Relaxed structures: CdSe/CdSe0.6875Te0.3125 on Zn0.125Cd0.875Se(001)

Each layer is strained to the substrate's lattice, and an alloy is one quasirandom cell.

Bulk CdSe0.6875Te0.3125, strained in its (001) plane (16 Cd, 11 Se and 5 Te atoms), relaxed in r2SCAN+rVV10:
32
Lattice="8.5659 0 0 0 8.5659 0 0 0 13.0082" pbc="T T T"
Cd 0.098 0.092 0.823
Cd 0.001 4.197 0.903
Cd 4.179 8.563 0.926
Cd 4.288 4.279 1.002
Se 2.109 0.009 2.532
Te 6.45 0.01 2.524
Se 2.117 4.271 2.523
Se 6.452 4.271 2.529
Cd 2.141 2.136 4.089
Cd 2.133 6.427 4.073
Cd 6.423 2.229 4.205
Cd 6.431 6.336 4.185
Se 0.037 2.129 5.69
Se 4.244 2.128 5.691
Se 0.037 6.438 5.69
Se 4.246 6.436 5.691
Cd 0.099 4.285 7.199
Cd 4.185 4.275 7.218
Cd 0.002 0 7.272
Cd 4.279 0.008 7.289
Se 6.435 0.032 8.847
Se 2.13 0.025 8.854
Se 2.131 4.255 8.863
Te 6.436 4.258 8.86
Cd 2.141 6.418 10.364
Cd 2.056 2.145 10.464
Cd 6.425 6.525 10.474
Cd 6.516 2.05 10.574
Se 0.039 2.158 12.194
Te 4.25 2.154 12.194
Te 0.037 6.411 12.195
Te 4.248 6.406 12.195

A superlattice of the two layers (48 Cd, 42 Se and 6 Te atoms), relaxed in r2SCAN:
96
Lattice="8.5659 0 0 0 8.5659 0 0 0 38.1061" pbc="T T T"
Cd 4.282 8.55 0.714
Cd 0.001 8.563 0.737
Cd 0.018 4.284 0.791
Cd 4.262 4.3 0.766
Se 2.148 4.286 2.349
Se 6.415 4.287 2.311
Se 2.148 8.561 2.294
Se 6.418 8.563 2.288
Cd 2.146 2.122 3.872
Cd 6.418 2.135 3.857
Cd 2.143 6.442 3.88
Cd 6.422 6.431 3.864
Se 4.286 2.137 5.429
Se 8.561 2.138 5.418
Se 4.287 6.429 5.432
Se 8.561 6.427 5.426
Cd 4.284 0.001 6.992
Cd 8.565 0.002 6.983
Cd 0 4.28 6.979
Cd 4.282 4.282 6.984
Se 2.138 0 8.544
Se 6.427 0.001 8.544
Se 2.139 4.281 8.544
Se 6.425 4.282 8.543
Cd 2.141 2.14 10.106
Cd 6.424 2.14 10.101
Cd 2.139 6.425 10.104
Cd 6.425 6.426 10.1
Se 4.285 2.132 11.662
Se 8.563 2.133 11.662
Se 4.285 6.433 11.659
Se 8.563 6.432 11.663
Cd 8.564 0 13.235
Cd 4.297 4.284 13.204
Cd 8.55 4.281 13.205
Cd 4.284 8.564 13.235
Se 2.141 4.284 14.736
Se 2.141 0.001 14.795
Se 6.424 0 14.801
Se 6.424 4.281 14.781
Cd 2.144 2.171 16.318
Cd 2.141 6.397 16.317
Cd 6.422 2.148 16.355
Cd 6.426 6.417 16.351
Se 0.015 2.181 17.896
Se 4.268 2.178 17.897
Se 0.015 6.389 17.893
Se 4.269 6.387 17.889
Cd 0.072 0.002 19.388
Cd 4.208 8.563 19.386
Cd -0.001 4.286 19.522
Cd 4.287 4.286 19.516
Se 2.142 8.561 21.031
Se 2.146 4.29 21.082
Se 6.423 4.289 21.094
Te 6.421 8.56 21.071
Cd 2.143 2.119 22.603
Cd 2.157 6.449 22.626
Cd 6.42 2.22 22.742
Cd 6.41 6.345 22.763
Se 0.043 2.127 24.223
Se 4.238 2.126 24.234
Se 0.043 6.442 24.235
Se 4.24 6.441 24.279
Cd 0.091 4.282 25.746
Cd 0.004 0.005 25.823
Cd 4.187 4.261 25.783
Cd 4.278 0.024 25.859
Se 2.125 0.03 27.421
Se 6.441 0.041 27.412
Se 2.122 4.251 27.422
Te 6.438 4.256 27.43
Cd 2.141 6.417 28.925
Cd 2.067 2.147 29.036
Cd 6.42 6.532 29.041
Cd 6.52 2.05 29.158
Te 4.252 2.145 30.778
Se 0.049 2.153 30.771
Te 0.037 6.417 30.765
Te 4.243 6.409 30.769
Cd 0.114 0.088 32.417
Cd 8.565 4.2 32.478
Cd 4.159 8.556 32.529
Cd 4.294 4.279 32.587
Te 6.451 0.011 34.108
Se 2.115 4.264 34.103
Se 6.459 4.261 34.11
Se 2.102 0.015 34.166
Cd 2.139 2.162 35.718
Cd 2.116 6.4 35.68
Cd 6.425 2.22 35.799
Cd 6.449 6.334 35.76
Se 0.022 2.163 37.319
Se 4.259 2.163 37.309
Se 0.023 6.4 37.31
Se 4.261 6.402 37.26
